Relaxed crystal structures

NaLiMnO3 (C2/m), relaxed in r2SCAN+U:
{"group": "C2/m", "cell": {"a": 5.058, "b": 8.667, "c": 5.321, "beta": 106.85}, "sites": [["Na", "4g", 0, 0.3424, 0], ["Li", "2a", 0, 0, 0], ["Li", "2d", 0, 0.5, 0.5], ["Mn", "4h", 0, 0.1673, 0.5], ["O", "4i", 0.1927, 0, 0.7133], ["O", "8j", 0.2421, 0.3239, 0.7007]]}

La2NiMnO6 (R-3), relaxed in r2SCAN+U:
{"group": "R-3", "cell": {"a": 5.521, "c": 13.228}, "sites": [["La", "6c", 0, 0, 0.2501], ["Ni", "3a", 0, 0, 0], ["Mn", "3b", 0, 0, 0.5], ["O", "18f", 0.1129, 0.346, 0.0851]]}

La2CoMnO6 (R-3), relaxed in r2SCAN+U:
{"group": "R-3", "cell": {"a": 5.541, "c": 13.311}, "sites": [["La", "6c", 0, 0, 0.2512], ["Co", "3a", 0, 0, 0], ["Mn", "3b", 0, 0, 0.5], ["O", "18f", 0.1107, 0.3476, 0.0853]]}

Ac2NiMnO6 (R-3), relaxed in r2SCAN+U:
{"group": "R-3", "cell": {"a": 5.568, "c": 13.575}, "sites": [["Ac", "6c", 0, 0, 0.25], ["Ni", "3a", 0, 0, 0], ["Mn", "3b", 0, 0, 0.5], ["O", "18f", 0.1468, 0.3441, 0.0858]]}

Ac2MnPdO6 (R-3), relaxed in r2SCAN+U:
{"group": "R-3", "cell": {"a": 5.743, "c": 13.73}, "sites": [["Ac", "6c", 0, 0, 0.2497], ["Pd", "3a", 0, 0, 0], ["Mn", "3b", 0, 0, 0.5], ["O", "18f", 0.1123, 0.3347, 0.0836]]}

Ac2NiMnO6 (Fm-3m), relaxed in r2SCAN+U:
{"group": "Fm-3m", "cell": {"a": 7.853}, "sites": [["Ac", "8c", 0.25, 0.25, 0.25], ["Ni", "4a", 0, 0, 0], ["Mn", "4b", 0.5, 0.5, 0.5], ["O", "24e", 0.2574, 0, 0]]}

Ac2NiMnO6 (I4/m), relaxed in r2SCAN+U:
{"group": "I4/m", "cell": {"a": 5.549, "c": 7.89}, "sites": [["Ni", "2a", 0, 0, 0], ["Mn", "2b", 0, 0, 0.5], ["Ac", "4d", 0, 0.5, 0.25], ["O", "4e", 0, 0, 0.2579], ["O", "8h", 0.2361, 0.2794, 0]]}
